Relaxed structures from a DFT study of the Al adatom on Al-terminated fluorite PtAl2(111)

They can include metastable forms and reference structures, such as a clean host or a free molecule. Learned potentials proposed many of the starting structures, and made any amorphous part.

The clean face (6 Al and 3 Pt atoms), relaxed in r2SCAN with the first 3 atoms held:
9
Lattice="4.1758 0 0 2.0879 3.6164 0 0 0 24" pbc="T T F"
Al 0 0 6.5
Pt 4.176 2.411 7.352
Al 2.088 1.206 8.205
Al 4.176 2.411 9.863
Pt 2.088 1.206 10.741
Al 0 0 11.569
Al 2.088 1.206 13.3
Pt 0 0 14.082
Al 4.176 2.411 14.688

A slab (54 Al and 27 Pt atoms), relaxed in r2SCAN with the first 27 atoms held:
81
Lattice="-6.2638 10.8492 0 -12.5275 0 0 0 0 24" pbc="T T F"
Al -8.352 0 6.5
Al -4.176 0 6.5
Al 0 0 6.5
Al -10.44 3.616 6.5
Al -6.264 3.616 6.5
Al -2.088 3.616 6.5
Al -12.527 7.233 6.5
Al -8.352 7.233 6.5
Al -4.176 7.233 6.5
Pt -12.527 2.411 7.352
Pt -8.352 2.411 7.352
Pt -4.176 2.411 7.352
Pt -14.615 6.027 7.352
Pt -10.44 6.027 7.352
Pt -6.264 6.027 7.352
Pt -16.703 9.644 7.352
Pt -12.527 9.644 7.352
Pt -8.352 9.644 7.352
Al -10.44 1.206 8.205
Al -6.264 1.206 8.205
Al -2.088 1.206 8.205
Al -12.527 4.822 8.205
Al -8.352 4.822 8.205
Al -4.176 4.822 8.205
Al -14.615 8.438 8.205
Al -10.44 8.438 8.205
Al -6.264 8.438 8.205
Al -12.527 2.411 9.878
Al -8.352 2.411 9.878
Al -4.176 2.411 9.878
Al -14.615 6.027 9.878
Al -10.44 6.027 9.878
Al -6.264 6.027 9.878
Al -16.703 9.644 9.878
Al -12.527 9.644 9.878
Al -8.352 9.644 9.878
Pt -10.44 1.206 10.74
Pt -6.264 1.206 10.74
Pt -2.088 1.206 10.74
Pt -12.527 4.822 10.74
Pt -8.352 4.822 10.74
Pt -4.176 4.822 10.74
Pt -14.615 8.438 10.74
Pt -10.44 8.438 10.74
Pt -6.264 8.438 10.74
Al -8.352 0 11.554
Al -4.176 0 11.554
Al 0 0 11.554
Al -10.44 3.616 11.554
Al -6.264 3.616 11.554
Al -2.088 3.616 11.554
Al -12.527 7.233 11.554
Al -8.352 7.233 11.554
Al -4.176 7.233 11.554
Al -10.44 1.206 13.28
Al -6.264 1.206 13.28
Al -2.088 1.206 13.28
Al -12.527 4.822 13.28
Al -8.352 4.822 13.28
Al -4.176 4.822 13.28
Al -14.615 8.438 13.28
Al -10.44 8.438 13.28
Al -6.264 8.438 13.28
Pt -8.352 0 14.08
Pt -4.176 0 14.08
Pt 0 0 14.08
Pt -10.44 3.616 14.08
Pt -6.264 3.616 14.08
Pt -2.088 3.616 14.08
Pt -12.527 7.233 14.08
Pt -8.352 7.233 14.08
Pt -4.176 7.233 14.08
Al -12.527 2.411 14.688
Al -8.352 2.411 14.688
Al -4.176 2.411 14.688
Al -14.615 6.027 14.688
Al -10.44 6.027 14.688
Al -6.264 6.027 14.688
Al -16.703 9.644 14.688
Al -12.527 9.644 14.688
Al -8.352 9.644 14.688

A slab (55 Al and 27 Pt atoms), relaxed in r2SCAN with the first 27 atoms held:
82
Lattice="-6.2638 10.8492 0 -12.5275 0 0 0 0 24" pbc="T T F"
Al -8.352 0 6.5
Al -4.176 0 6.5
Al 0 0 6.5
Al -10.44 3.616 6.5
Al -6.264 3.616 6.5
Al -2.088 3.616 6.5
Al -12.527 7.233 6.5
Al -8.352 7.233 6.5
Al -4.176 7.233 6.5
Pt -12.527 2.411 7.352
Pt -8.352 2.411 7.352
Pt -4.176 2.411 7.352
Pt -14.615 6.027 7.352
Pt -10.44 6.027 7.352
Pt -6.264 6.027 7.352
Pt -16.703 9.644 7.352
Pt -12.527 9.644 7.352
Pt -8.352 9.644 7.352
Al -10.44 1.206 8.205
Al -6.264 1.206 8.205
Al -2.088 1.206 8.205
Al -12.527 4.822 8.205
Al -8.352 4.822 8.205
Al -4.176 4.822 8.205
Al -14.615 8.438 8.205
Al -10.44 8.438 8.205
Al -6.264 8.438 8.205
Al -12.517 2.408 9.875
Al -8.363 2.408 9.875
Al -4.176 2.405 9.88
Al -14.607 6.036 9.88
Al -10.44 6.02 9.887
Al -6.272 6.036 9.88
Al -16.703 9.66 9.875
Al -12.537 9.652 9.887
Al -8.343 9.652 9.887
Pt -10.44 1.21 10.691
Pt -6.272 1.206 10.749
Pt -2.08 1.206 10.749
Pt -12.521 4.82 10.749
Pt -8.358 4.82 10.749
Pt -4.176 4.825 10.721
Pt -10.44 8.442 10.73
Pt -14.617 8.451 10.75
Pt -6.262 8.451 10.75
Al -14.616 3.621 11.544
Al -6.263 3.621 11.544
Al -16.703 7.236 11.544
Al -12.528 0.005 11.63
Al -8.352 0.005 11.63
Al -4.176 0.007 11.557
Al -10.44 3.621 11.629
Al -12.53 7.235 11.557
Al -8.349 7.235 11.557
Al -10.44 1.213 13.109
Al -6.308 1.203 13.303
Al -2.043 1.203 13.303
Al -12.496 4.796 13.303
Al -8.383 4.796 13.303
Al -4.176 4.83 13.261
Al -10.44 8.446 13.279
Al -14.629 8.489 13.304
Al -6.25 8.489 13.304
Pt -4.176 0.006 14.066
Pt -6.253 3.631 14.059
Pt -2.098 3.631 14.059
Pt -12.526 7.242 14.067
Pt -8.353 7.242 14.066
Pt -4.176 7.229 14.059
Pt -12.463 0.045 14.234
Pt -8.416 0.045 14.234
Pt -10.44 3.55 14.234
Al -4.176 2.414 14.658
Al -14.611 6.038 14.658
Al -10.44 6.016 14.688
Al -6.268 6.038 14.658
Al -12.544 9.662 14.691
Al -8.335 9.662 14.691
Al -12.613 2.468 14.839
Al -8.266 2.468 14.839
Al -16.703 9.554 14.838
Al -10.44 1.213 15.732
